Relaxed structures: amorphous Hf58La25Nb17 oxide

A learned potential made each cell by melting and quenching, and DFT then relaxed it at 0 K.

A cell of the glass, with its volume free (Hf19La8Nb6O65), relaxed in r2SCAN+rVV10:
98
Lattice="10.7561 0 0 0 10.7561 0 0 0 10.7561" pbc="T T T"
O 5.162 0.515 0.067
O 0.845 3.517 0.222
O 0.76 8.684 0.465
O 6.34 3.316 0.591
La 9.258 9.06 0.715
O 9.132 3.498 0.775
Hf 4.525 4.532 0.91
Nb 5.028 9.132 0.899
O 7.797 6.834 1.058
O 1.675 0.775 1.365
O 10.457 5.845 1.488
Hf 0.106 2.191 1.576
O 4.562 7.512 1.663
La 1.807 6.772 1.759
La 6.869 1.043 1.906
O 6.661 9.497 1.862
O 4.445 2.803 1.993
O 9.364 0.919 2.164
O 3.824 10.073 2.163
O 5.995 5.002 2.423
O 1.8 2.824 2.642
O 3.486 5.246 2.567
Hf 3.238 1.333 2.738
La 8.557 5.134 2.795
O 9.133 8.686 2.992
O 1.465 8.689 3.201
O 10.237 3.201 3.321
O 7.495 2.924 3.466
Hf 5.019 6.527 3.505
O 5.22 1.188 3.594
Hf 5.486 3.358 3.721
O 0.936 5.662 3.946
O 7.088 6.787 4.099
O 5.291 8.685 4.073
Hf 3.269 9.168 4.086
Hf 9.137 1.602 4.18
Nb 1.633 3.93 4.198
O 7.649 0.154 4.284
Hf 7.467 8.844 4.259
Hf 10.585 9.156 4.321
O 2.7 0.343 4.394
O 3.481 2.898 4.499
O 3.258 7.161 4.451
O 10.666 0.336 4.625
O 5.198 5.023 4.938
O 9.088 8.403 5.531
O 2.678 4.882 5.604
La 5.394 0.307 5.743
O 0.816 3.097 5.658
O 5.918 2.696 5.766
Hf 1.738 6.619 5.811
O 1.028 8.544 5.841
O 9.097 2.335 6.036
O 3.531 9.559 6.185
O 6.681 9.033 6.283
Hf 4.084 3.699 6.439
La 1.562 0.625 6.522
O 0.005 5.864 6.519
La 6.723 6.371 6.485
O 8.257 4.584 6.793
Hf 7.403 2.741 7.084
Hf 10.254 3.939 7.063
O 3.876 1.829 7.29
O 10.239 10.582 7.306
O 7.55 0.64 7.581
O 5.307 4.852 7.58
O 2.575 7.03 7.686
La 10.201 8.115 7.781
O 2.851 4.302 8.007
O 0.543 2.17 8.088
O 5.036 7.537 8.138
Hf 3.514 8.891 8.075
O 7.734 7.486 8.257
Hf 6.893 9.444 8.254
O 5.047 10.417 8.298
O 1.649 9.614 8.485
O 8.951 2.748 8.57
Nb 9.504 0.774 8.677
O 6.213 2.547 8.802
O 0.326 4.651 8.794
Hf 3.975 5.851 8.79
O 8.75 9.706 9.134
Nb 4.577 1.48 9.318
Hf 1.857 3.167 9.32
O 2.661 1.157 9.492
O 8.099 4.926 9.671
O 9.551 7.028 9.912
O 3.932 3.169 10.107
Nb 7.284 6.713 10.071
O 10.636 0.483 10.206
Nb 7.692 3.003 10.222
O 5.614 5.763 10.229
O 6.409 8.593 10.196
O 3.554 9.115 10.253
O 8.059 1.183 10.427
Hf 10.061 5.102 10.444
Hf 1.735 10.224 10.499
O 3.027 5.611 10.579

A cell of the glass, with its volume free (Hf20La9Nb5O66), relaxed in r2SCAN+rVV10:
100
Lattice="11.1711 0 0 0 11.1711 0 0 0 11.1711" pbc="T T T"
La 7.517 0.736 0.133
O 0.06 8.225 0.112
O 2.845 10.685 0.102
La 0.541 10.794 0.122
La 0.987 3.605 0.227
Hf 9.236 8.126 0.319
Hf 3.635 1.31 0.54
O 2.311 7.13 0.608
Hf 8.862 4.813 0.821
O 8.975 10.023 0.799
O 5.373 0.207 0.974
O 7.823 3.03 1.349
O 1.764 1.567 1.368
Nb 5.869 3.691 1.38
O 7.828 7.023 1.364
O 10.673 5.726 1.466
O 4.921 5.279 1.554
Hf 5.8 7.084 1.68
O 5.09 8.899 1.712
O 4.252 2.698 1.925
Hf 0.879 7.322 2.038
O 9.944 8.257 2.321
O 7.638 0.22 2.415
O 10.68 0.158 2.374
O 10.957 3.16 2.468
Hf 5.747 10.509 2.835
O 8.696 5.106 2.896
Nb 9.231 10.177 2.961
O 3.765 0.274 3.139
O 1.452 5.71 3.105
O 1.913 8.636 3.109
Hf 0.979 1.613 3.23
O 6.185 3.386 3.284
Hf 8.471 7.124 3.441
O 7.53 9.041 3.401
Hf 10.729 4.898 3.578
O 6.401 6.57 3.578
La 8.271 2.178 3.665
Hf 4.392 2.216 3.969
O 2.436 2.763 3.995
Hf 2.873 9.905 4.249
O 4.859 9.434 4.349
O 6.065 0.916 4.37
O 10.368 6.737 4.37
O 10.181 9.342 4.536
O 1.275 11.144 4.499
O 8.926 0.134 4.554
O 10.764 1.819 4.737
La 2.779 5.108 4.964
O 9.166 4.096 5.069
O 4.62 3.81 5.226
O 0.618 4.333 5.335
La 6.713 4.888 5.296
O 8.122 6.995 5.471
Hf 10.696 11.061 5.673
La 6.327 8.531 5.832
O 4.121 1.264 5.949
O 7.254 2.577 5.998
O 4.672 6.559 6.038
Hf 10.435 3.147 6.149
Hf 10 7.913 6.112
O 2.805 9.282 6.198
Nb 5.985 1.268 6.411
O 0.123 9.432 6.802
O 8.571 9.082 6.894
O 9.831 1.27 7.064
O 6.636 10.822 7.053
O 1.235 0.642 7.187
O 2.989 4.984 7.462
O 10.434 6.647 7.592
Nb 1.945 10.124 7.657
Nb 4.233 6.301 7.857
La 3.004 2.169 7.986
O 5.435 2.332 8.017
O 10.736 3.548 8.097
O 6.01 7.611 8.084
O 7.946 4.936 8.454
O 3.4 10.968 8.498
Hf 7.988 10.021 8.555
O 5.386 5.181 8.844
Hf 10.047 5.27 8.933
O 3.231 7.538 8.914
Hf 9.927 1.828 9.01
Hf 6.533 3.497 9.294
O 1.273 9.314 9.272
O 8.011 2.21 9.402
Hf 7.029 6.603 9.525
O 9.379 11.073 9.49
O 8.165 8.383 9.701
O 6.469 10.529 9.735
O 0.713 5.591 9.807
Hf 1.5 7.382 10.034
O 0.311 1.59 10.186
O 2.952 2.532 10.261
O 9.064 6.258 10.438
La 4.594 9.411 10.415
O 9.919 3.754 10.61
O 5.699 7.293 10.823
O 5.614 2.58 10.917
O 6.957 4.821 11.004

A cell of the glass, with its volume free (Hf19La8Nb6O65), relaxed in r2SCAN+rVV10:
98
Lattice="10.9817 0 0 0 10.9817 0 0 0 10.9817" pbc="T T T"
O 6.846 2.177 0.03
Hf 5.775 8.805 0.146
O 9.65 8.982 0.146
O 9.052 3.313 0.188
Hf 5.16 0.911 0.331
O 3.263 1.307 0.684
Hf 9.61 5.199 0.714
O 1.987 9.814 0.734
O 7.062 10.39 0.948
La 2.249 4.842 0.964
Nb 9.004 10.471 1.167
Hf 1.493 0.776 1.403
O 4.429 5.686 1.563
O 4.648 9.803 1.564
Nb 7.828 2.721 1.676
O 2.018 7.203 1.748
O 1.108 2.816 1.926
O 6.174 3.83 1.917
O 6.429 7.681 1.879
O 9.938 6.749 1.973
O 8.749 1.195 2.08
O 5.686 1.305 2.323
Hf 2.912 8.995 2.286
O 9.017 4.206 2.442
O 10.822 10.67 2.375
O 8.563 9.335 2.587
Hf 8.228 7.384 2.949
Nb 5.258 6.302 3.063
O 2.35 10.898 3.161
Hf 5.275 2.889 3.513
O 7.041 5.746 3.452
La 6.278 10.072 3.451
O 4.354 7.88 3.729
O 3.322 2.521 3.797
O 7.468 2.734 3.781
O 2.081 4.933 3.792
Hf 1.341 3.079 3.852
O 1.816 8.66 3.992
La 0.573 6.718 4.126
O 4.686 4.871 4.252
Hf 0.586 10.348 4.291
Hf 8.609 4.374 4.455
O 9.19 6.334 4.509
O 7.439 8.251 4.646
O 10.645 4.029 4.7
O 0.618 1.378 4.923
O 10.26 8.935 4.851
O 7.81 0.12 5.017
O 5.505 1.769 5.182
O 4.767 10.045 5.515
La 3.26 1.062 5.743
Nb 7.355 1.673 5.742
O 6.957 4.187 5.73
Hf 3.27 8.646 5.683
Hf 3.179 4.984 5.783
O 2.38 6.788 5.759
O 8.951 2.733 6.035
O 1.922 3.313 6.025
Hf 8.932 7.881 5.98
O 1.976 10.133 5.987
Hf 10.92 2.891 6.515
O 10.689 6.827 6.563
O 4.7 6.169 6.679
O 7.645 6.474 7.031
O 4.541 3.693 7.157
Nb 6.113 4.948 7.174
O 8.412 9.271 7.368
O 7.014 1.172 7.524
O 4.007 8.521 7.593
La 6.014 9.882 7.726
O 2.394 5.096 7.8
O 10.664 1.427 7.888
O 10.496 4.221 7.916
O 2.821 1.343 8.052
Hf 0.397 6.018 8.185
O 7.234 4.251 8.625
Hf 3.72 6.817 8.679
Nb 3.189 3.246 8.776
O 5.769 6.184 8.908
O 0.323 9.85 8.935
Hf 7.814 6.63 9.044
O 1.778 7.271 9.009
Hf 1.087 0.738 9.062
La 8.612 2.271 9.124
O 9.786 7.221 9.066
Hf 9.378 9.459 9.134
O 1.624 2.895 9.635
O 7.238 8.452 9.619
O 4.596 2.534 9.823
O 5.299 10.437 9.903
O 8.72 0.109 10.023
O 3.556 4.904 9.985
O 4.303 7.712 10.413
La 5.764 4.5 10.691
O 0.334 5.493 10.701
O 0.255 0.882 10.828
O 7.927 5.844 10.908
La 0.778 8.046 10.923

A cell of the glass, with its volume free (Hf19La8Nb6O65), relaxed in r2SCAN+rVV10:
98
Lattice="11.2062 0 0 0 11.2062 0 0 0 11.2062" pbc="T T T"
O 10.29 8.5 0.222
O 4.526 7.219 0.491
O 2.094 9.792 0.498
La 5.048 3.111 0.64
O 7.779 3.026 0.672
Hf 7.95 0.971 0.838
O 6.764 8.61 0.793
O 9.989 1.668 1.015
Nb 10.058 3.581 1.214
O 1.155 6.75 1.297
La 0.227 10.95 1.25
O 5.991 0.685 1.386
O 9.738 5.64 1.445
La 4.132 9.917 1.439
O 6.723 5.969 1.457
O 8.51 10.196 1.515
O 0.612 3.65 1.629
O 3.488 5.04 1.621
Hf 10.696 7.59 2.03
Hf 4.879 6.354 2.365
O 2.342 0.327 2.635
Hf 7.275 9.044 2.837
O 8.071 1.099 2.902
O 4.92 2.431 2.923
O 8.693 7.478 2.887
O 3.537 7.897 2.944
O 0.065 9.347 2.852
O 9.143 3.682 3.023
Hf 8.01 5.392 2.99
La 1.574 5.249 3.13
O 5.733 10.208 3.323
O 6.096 4.751 3.396
Hf 6.109 0.968 3.498
O 11.185 1.638 3.568
O 5.989 7.576 3.672
Nb 1.779 1.507 3.916
O 2.649 3.165 3.968
O 11.013 7.009 4.038
O 3.816 5.698 4.249
Hf 9.205 2.003 4.337
Hf 4.596 3.829 4.327
O 8.228 9.381 4.595
O 8.35 5.79 4.899
Hf 4.18 7.692 4.876
O 7.232 2.103 4.977
Hf 9.19 7.545 4.961
La 1.012 9.234 4.994
O 3.457 9.487 5.236
O 4.899 0.921 5.261
O 9.653 0.39 5.372
O 0.969 4.579 5.367
O 1.945 0.546 5.498
O 2.234 7.186 5.869
O 9.65 3.243 5.953
O 10.343 8.748 6.129
O 5.076 3.589 6.17
Hf 8.788 10.255 6.441
O 5.348 7.134 6.488
Hf 3.624 11.006 6.53
Hf 6.163 1.886 6.668
Nb 1.544 5.601 6.692
O 7.911 8.256 6.862
O 7.242 0.19 7.281
O 5.125 9.76 7.43
O 2.823 4.609 7.529
Nb 10.062 3.622 7.661
Nb 6.246 8.31 7.706
O 11.188 5.331 7.804
O 2.283 10.289 7.804
O 4.629 1.058 7.901
O 10.173 10.596 7.936
La 5.17 4.996 8.098
O 6.53 3.088 8.226
O 0.245 2.322 8.297
O 8.727 4.689 8.399
O 9.081 2.119 8.64
O 5.613 7.165 9.048
Nb 10.433 0.702 9.112
Hf 5.835 11.152 9.127
O 7.077 9.53 9.297
La 2.182 3.112 9.588
O 2.252 7.74 9.745
Hf 2.402 9.721 9.721
Hf 7.806 3.34 9.802
O 0.81 0.177 10.003
O 3.841 4.802 10.097
La 10.423 6.191 10.096
O 4.318 10.227 10.135
O 6.84 1.325 10.196
O 6.533 4.847 10.211
O 8.28 7.278 10.21
O 1.216 5.079 10.346
O 9.198 11.156 10.448
O 9.838 3.925 10.533
O 3.484 1.986 10.912
Hf 6.442 6.788 10.88
Hf 8.433 9.201 10.903
Hf 2.705 6.221 11.056

A cell of the glass, with its volume free (Hf20La9Nb5O66), relaxed in r2SCAN+rVV10:
100
Lattice="10.9576 0 0 0 10.9576 0 0 0 10.9576" pbc="T T T"
O 6.647 2.051 0.044
O 4.201 8.948 0.005
La 3.059 0.434 0.237
O 10.071 8.964 0.338
Nb 2.483 8.175 0.389
La 4.619 4.198 0.463
O 7.394 4.891 0.626
La 9.357 3.636 0.819
Nb 1.212 5.545 0.94
O 0.447 0.731 0.996
O 7.618 7.441 1.292
Hf 5.842 8.857 1.339
O 5.12 10.897 1.552
Hf 6.942 0.932 1.678
O 7.577 10.034 1.659
O 5.151 6.912 1.756
O 8.901 1.593 1.913
O 2.471 9.598 1.917
O 2.61 4.676 1.978
O 10.684 5.487 2.016
O 1.888 7.232 2.025
Hf 9.047 8.672 1.98
Hf 6.881 5.876 2.332
O 5.605 4.249 2.625
O 0.249 2.932 2.671
Nb 10.605 1.08 2.849
O 10.149 10.134 2.856
O 3.611 2.122 2.964
Hf 0.987 9.181 3.434
O 6.528 1.61 3.478
Hf 2.022 3.285 3.543
O 8.473 5.348 3.539
O 10.408 7.68 3.465
O 5.336 9.037 3.531
O 1.354 0.327 3.654
La 3.733 6.505 3.695
O 7.958 8.564 3.849
La 3.84 10.818 3.823
Hf 5.115 3.004 4.125
O 6.185 6.387 4.237
Hf 10.42 5.668 4.287
O 2.554 8.577 4.514
O 9.831 1.319 4.587
O 1.297 5.054 4.582
O 3.593 4.222 4.702
Hf 6.25 8.388 5.247
O 1.626 2.619 5.345
Hf 9.362 8.481 5.263
O 0.099 9.561 5.368
O 4.913 1.399 5.538
Hf 7.552 5.411 5.461
La 7.757 1.283 5.591
O 6.32 3.782 5.593
O 9.355 4.447 5.748
O 4.549 7.363 5.757
O 10.375 6.85 5.915
O 7.748 7.28 6.066
O 7.991 9.83 6.169
O 2.704 10.633 6.421
La 0.557 0.795 6.462
Hf 2.248 4.285 6.521
Hf 3.157 8.559 6.489
O 5.059 9.592 6.725
O 2.253 6.598 6.921
O 4.288 4.766 7.056
O 9.265 0.794 7.328
Hf 4.063 0.911 7.335
O 7.663 2.749 7.509
O 2.781 2.403 7.59
O 0.359 3.551 7.57
O 7.409 5.157 7.583
Nb 5.866 3.95 7.695
Hf 9.382 4.03 7.863
Nb 8.667 10.039 8.108
La 0.13 7.349 8.344
O 8.715 8.185 8.311
O 5.487 2.225 8.379
O 10.645 9.769 8.377
O 6.807 10.753 8.424
O 5.563 7.292 8.484
O 3.236 8.287 8.53
O 2.336 4.77 8.634
Hf 3.748 6.268 8.594
O 9.658 5.643 8.966
Hf 5.222 9.241 8.962
O 4.091 10.948 9.113
Hf 7.498 1.608 9.24
O 0.961 1.103 9.289
Hf 1.596 2.993 9.315
O 5.456 4.861 9.344
O 9.069 2.916 9.587
La 7.462 6.646 9.7
O 8.834 0.133 9.879
Hf 10.801 10.627 10.344
O 6.594 8.85 10.368
O 1.625 9.526 10.393
O 3.1 2.677 10.619
O 0.957 6.959 10.607
O 3.346 6.329 10.66
O 0.619 4.088 10.808

A cell of the glass, with its volume free (Hf19La8Nb6O65), relaxed in r2SCAN+rVV10:
98
Lattice="11.0043 0 0 0 11.0043 0 0 0 11.0043" pbc="T T T"
O 5.081 8.262 0.073
O 10.25 1.508 0.439
O 7.82 5.619 0.441
Hf 4.374 6.384 0.362
O 10.073 6.917 0.388
Hf 6.288 9.981 0.388
O 5.664 3.509 0.47
O 3.02 4.867 0.522
O 0.879 9.623 0.655
O 4.347 10.636 0.74
Hf 4.383 1.665 0.796
O 10.443 4.147 0.833
Hf 2.849 9.183 0.865
Hf 8.271 1.453 0.999
O 6.322 0.97 1.087
La 9.539 9.174 1.441
O 2.469 1.552 1.494
Hf 0.727 2.524 1.501
O 7.938 3.379 1.71
O 3.237 7.376 1.908
O 7.109 9.028 1.925
Hf 9.206 5.355 1.959
O 5.133 5.603 2.134
Nb 6.198 3.915 2.413
O 8.884 0.256 2.452
Hf 2.706 5.508 2.548
O 4.624 2.821 2.607
O 2.886 9.975 2.723
O 1.638 3.737 2.831
O 9.376 7.191 2.967
O 0.84 6.111 3.095
O 0.132 1.724 3.333
O 7.44 5.305 3.312
La 6.558 7.514 3.559
O 9.686 4.29 3.657
O 10.633 9.55 3.651
O 6.797 2.914 4.017
Hf 9.95 0.353 4.117
La 2.966 1.936 4.08
Hf 10.98 7.595 4.24
O 5.091 0.181 4.345
O 3.246 5.106 4.363
Hf 0.515 4.313 4.461
Hf 3.538 9.656 4.461
O 4.65 8.038 4.767
O 1.797 8.441 4.871
O 8.156 0.654 5.04
Nb 6.412 1.261 5.205
Hf 8.176 4.365 5.185
O 7.736 8.601 5.229
O 2.459 0.057 5.46
O 1.566 3.027 5.596
O 0.668 5.969 5.604
O 4.706 2.473 5.791
O 6.277 5.233 5.759
O 10.841 0.47 6.042
O 10.107 3.755 6.102
O 8.98 6.071 6.087
La 3.249 6.612 6.064
O 10.479 8.337 6.078
O 7.353 2.926 6.423
Hf 1.001 9.771 6.355
Nb 5.482 3.888 6.774
Nb 8.559 8.146 6.773
O 6.089 0.555 6.931
Hf 0.343 2.217 7.003
O 2.874 9.219 7.086
O 3.858 4.663 7.343
Hf 10.641 5.665 7.33
O 8.716 9.721 7.692
O 7.174 7.282 7.79
O 1.884 1.454 8.013
O 1.434 6.687 7.977
La 3.989 0.267 8.057
O 4.115 7.555 8.286
O 0.711 9.418 8.33
O 0.388 4.041 8.362
O 9.813 7.161 8.448
La 7.862 0.636 8.474
O 10.13 1.647 8.591
O 5.946 3.434 8.566
Nb 2.293 8.22 8.794
Hf 5.87 7.954 9.093
O 8.895 4.855 9.231
O 5.925 10.009 9.243
La 2.755 3.832 9.334
O 2.826 9.909 9.776
La 0.791 0.229 9.926
O 3.938 1.867 9.88
Hf 10.157 3.247 9.93
O 5.683 5.924 9.875
Hf 6.924 4.208 10.104
Nb 8.863 6.745 10.053
O 8.156 2.539 10.157
O 7.705 8.162 10.331
O 1.108 2.696 10.451
O 2.65 7.403 10.476
O 8.192 10.756 10.799
